Relaxed crystal structures

(ClO2)RuF6 (P2/c), relaxed in r2SCAN+rVV10:
{"group": "P2/c", "cell": {"a": 6.956, "b": 5.627, "c": 9.503, "beta": 133}, "sites": [["Ru", "2e", 0, -0.0073, 0.25], ["Cl", "2f", 0.5, 0.6399, 0.25], ["O", "4g", 0.3627, 0.4909, 0.5777], ["F", "4g", 0.1386, 0.2552, 0.705], ["F", "4g", 0.1461, 0.2203, 0.2078], ["F", "4g", 0.3029, 0.0107, 1.0107]]}

SrRu2O6 (P-31m), relaxed in r2SCAN+rVV10:
{"group": "P-31m", "cell": {"a": 5.207, "c": 5.197}, "sites": [["Sr", "1a", 0, 0, 0], ["Ru", "2d", "1/3", "2/3", 0.5], ["O", "6k", 0.3792, 0, 0.2976]]}

Sr2CrRuO6 (Fm-3m), relaxed in r2SCAN+rVV10:
{"group": "Fm-3m", "cell": {"a": 7.744}, "sites": [["Sr", "8c", 0.25, 0.25, 0.25], ["Cr", "4a", 0, 0, 0], ["Ru", "4b", 0.5, 0.5, 0.5], ["O", "24e", 0.2496, 0, 0]]}

Ba2CrRuO6 (Fm-3m), relaxed in r2SCAN+rVV10:
{"group": "Fm-3m", "cell": {"a": 7.921}, "sites": [["Ba", "8c", 0.25, 0.25, 0.25], ["Cr", "4a", 0, 0, 0], ["Ru", "4b", 0.5, 0.5, 0.5], ["O", "24e", 0.2509, 0, 0]]}

Ca2CrRuO6 (P21/c), relaxed in r2SCAN+rVV10:
{"group": "P2_1/n", "cell": {"a": 5.313, "b": 5.419, "c": 7.567, "beta": 90.05}, "sites": [["Ca", "4e", 0.0106, 0.0488, 0.2493], ["Cr", "2c", 0, 0.5, 0], ["Ru", "2b", 0.5, 0, 0], ["O", "4e", 0.2954, 0.2932, 0.0425], ["O", "4e", 0.2959, 0.2935, 0.4582], ["O", "4e", 0.9184, 0.4816, 0.2496]]}

RbRuO2F2 (P4/mmm), relaxed in r2SCAN+rVV10:
{"group": "P4/mmm", "cell": {"a": 3.706, "c": 6.477}, "sites": [["Rb", "1d", 0.5, 0.5, 0.5], ["Ru", "1a", 0, 0, 0], ["O", "2f", 0, 0.5, 0], ["F", "2g", 0, 0, 0.3041]]}
